Relaxed point defects in SbAsSe3 (P21/c)

Each is one defect in a periodic cell, named by the atoms that it adds and removes. Nearby atoms may have rearranged, and its site needn't be the most stable one. Unless it was free, the lattice is the bulk crystal's, which may come from another functional.

One interstitial H atom (As12HSb12Se36, charge +1), relaxed in r2SCAN+rVV10:
61
Lattice="0 10.1923 0 0.2002 0 12.5589 12.947 0 0.2289" pbc="T T T"
Sb 9.093 3.331 0.16
Sb 8.16 6.85 0.182
Sb 12.503 6.832 0.278
Se 0.261 9.025 1.237
Se 4.291 8.982 1.345
Se 8.69 9.06 1.404
Se 2.008 1.981 1.653
Se 6.33 1.962 1.749
Se 10.653 1.995 1.831
Se 2.215 5.926 1.957
Se 6.442 6.009 2.031
Se 10.757 6.044 2.116
As 1.9 8.164 2.78
As 5.898 8.153 3.002
As 10.195 8.194 3.079
As 0.598 2.977 3.37
As 4.931 3.02 3.467
As 9.259 3.049 3.559
Se 0.088 0.867 4.429
Se 4.364 0.897 4.489
Se 8.717 0.911 4.555
Se 4.519 7.121 4.746
Se 0.206 7.271 4.65
Se 8.814 7.15 4.821
H 0.759 5.904 4.929
Se 2.152 3.939 4.981
Se 6.432 3.94 5.125
Se 10.771 3.947 5.22
Sb 2.679 1.81 6.345
Sb 7.015 1.775 6.397
Sb 6.102 8.457 6.41
Sb 11.328 1.772 6.49
Sb 10.346 8.465 6.537
Sb 1.898 8.555 6.463
Se 2.348 6.249 7.531
Se 6.664 6.251 7.633
Se 10.958 6.273 7.758
Se 4.262 3.123 7.995
Se 8.588 3.097 8.061
Se 12.907 3.111 8.138
Se 4.35 9.249 8.266
Se 8.663 9.286 8.384
Se 13.053 9.306 8.468
As 3.88 7.064 9.222
As 8.143 7.115 9.336
As 12.509 7.135 9.404
As 2.861 2.082 9.731
As 7.209 2.055 9.801
As 11.52 2.058 9.881
Se 2.339 4.221 10.719
Se 6.677 4.191 10.793
Se 11.01 4.199 10.882
Se 2.501 8.091 10.973
Se 6.745 8.159 11.073
Se 11.147 8.169 11.17
Se 4.378 1.152 11.372
Se 8.737 1.156 11.45
Se 13.038 1.156 11.532
Sb 0.627 3.339 12.556
Sb 4.986 3.308 12.642
Sb 4.103 6.753 12.604

One interstitial H atom (As12HSb12Se36, charge -1), loosely relaxed in r2SCAN+rVV10:
61
Lattice="0 10.1923 0 0.2002 0 12.5589 12.947 0 0.2289" pbc="T T T"
Sb 9.076 3.246 0.202
Sb 8.226 6.797 0.176
Sb 12.45 6.773 0.307
Se 0.109 8.998 1.233
Se 4.47 9.011 1.302
Se 8.716 8.987 1.443
Se 2.038 2.04 1.672
Se 6.319 1.973 1.76
Se 10.692 1.975 1.857
Se 2.211 5.987 1.942
Se 6.454 5.947 1.999
Se 10.742 5.956 2.164
As 1.65 8.148 2.886
As 5.981 8.101 2.978
As 10.203 8.101 3.154
As 0.644 3.16 3.378
As 4.96 3.053 3.497
As 9.323 3.063 3.598
Se 0.179 1.015 4.369
Se 4.379 0.934 4.489
Se 8.752 0.909 4.571
Se 0.241 7.16 4.619
Se 4.564 7.132 4.729
Se 8.832 7.103 4.884
Se 2.171 4.035 5.037
Se 6.486 3.937 5.152
Se 10.842 3.996 5.196
Sb 2.66 1.839 6.31
Sb 1.749 8.606 6.261
Sb 7.055 1.747 6.406
Sb 6.148 8.447 6.39
Sb 11.456 1.77 6.498
Sb 10.582 8.48 6.553
Se 6.701 6.261 7.641
Se 2.193 6.374 7.57
Se 11.156 6.247 7.745
Se 12.906 9.75 7.938
Se 4.286 3.135 7.971
Se 8.615 3.076 8.079
Se 12.918 3.217 8.166
Se 4.407 9.298 8.236
Se 8.802 9.285 8.369
As 3.809 7.158 9.186
As 8.257 7.114 9.288
As 12.669 7.131 9.408
As 2.902 2.07 9.691
As 7.222 2.021 9.801
As 11.561 2.049 9.853
H 12.768 5.738 10.029
Se 2.38 4.195 10.71
Se 6.701 4.156 10.799
Se 10.934 4.132 10.914
Se 2.457 8.142 10.979
Se 6.864 8.115 11.039
Se 11.117 8.008 11.168
Se 4.409 1.143 11.353
Se 8.718 1.086 11.462
Se 13.079 1.14 11.5
Sb 0.666 3.319 12.544
Sb 4.975 3.312 12.637
Sb 4.082 6.825 12.622

One interstitial H atom (As12HSb12Se36, atomic moments summing to 0.5 μB), loosely relaxed in r2SCAN+rVV10:
61
Lattice="0 10.1923 0 0.2002 0 12.5589 12.947 0 0.2289" pbc="T T T"
Sb 0.471 3.333 0.02
Sb 4.769 3.321 0.084
Sb 9.084 3.325 0.169
Sb 8.154 6.854 0.169
Sb 12.501 6.828 0.269
Se 0.211 9.014 1.267
Se 4.317 8.988 1.329
Se 8.696 9.054 1.408
Se 2.042 1.993 1.666
Se 6.318 1.987 1.755
Se 10.64 1.985 1.84
Se 2.189 5.907 1.961
Se 6.445 5.999 2.021
Se 10.738 6.018 2.094
As 1.822 8.127 2.83
As 5.891 8.145 2.984
As 10.2 8.161 3.074
As 0.652 3.045 3.385
As 4.907 3.056 3.468
As 9.26 3.029 3.58
Se 0.197 0.869 4.495
Se 4.363 0.908 4.495
Se 8.689 0.899 4.57
Se 4.501 7.126 4.738
Se 0.206 7.249 4.656
Se 8.82 7.13 4.823
H 0.847 5.894 4.885
Se 2.183 4.003 4.952
Se 6.42 3.95 5.123
Se 10.797 3.908 5.227
Sb 2.668 1.758 6.345
Sb 6.975 1.781 6.412
Sb 6.053 8.493 6.4
Sb 11.375 1.731 6.493
Sb 10.359 8.458 6.521
Sb 1.972 8.595 6.474
Se 2.316 6.199 7.599
Se 6.62 6.282 7.635
Se 10.993 6.273 7.743
Se 4.299 3.114 7.977
Se 8.576 3.101 8.059
Se 12.915 3.099 8.149
Se 0.14 9.312 8.228
Se 4.248 9.273 8.182
Se 8.677 9.292 8.366
As 3.831 6.989 9.242
As 8.132 7.125 9.316
As 12.545 7.13 9.393
As 2.896 2.109 9.705
As 7.193 2.071 9.799
As 11.523 2.061 9.897
Se 2.355 4.246 10.725
Se 6.676 4.204 10.801
Se 10.998 4.201 10.889
Se 2.459 8.093 10.968
Se 6.754 8.172 11.057
Se 11.154 8.161 11.153
Se 4.39 1.162 11.36
Se 8.723 1.159 11.448
Se 13.043 1.16 11.544
Sb 4.045 6.774 12.592
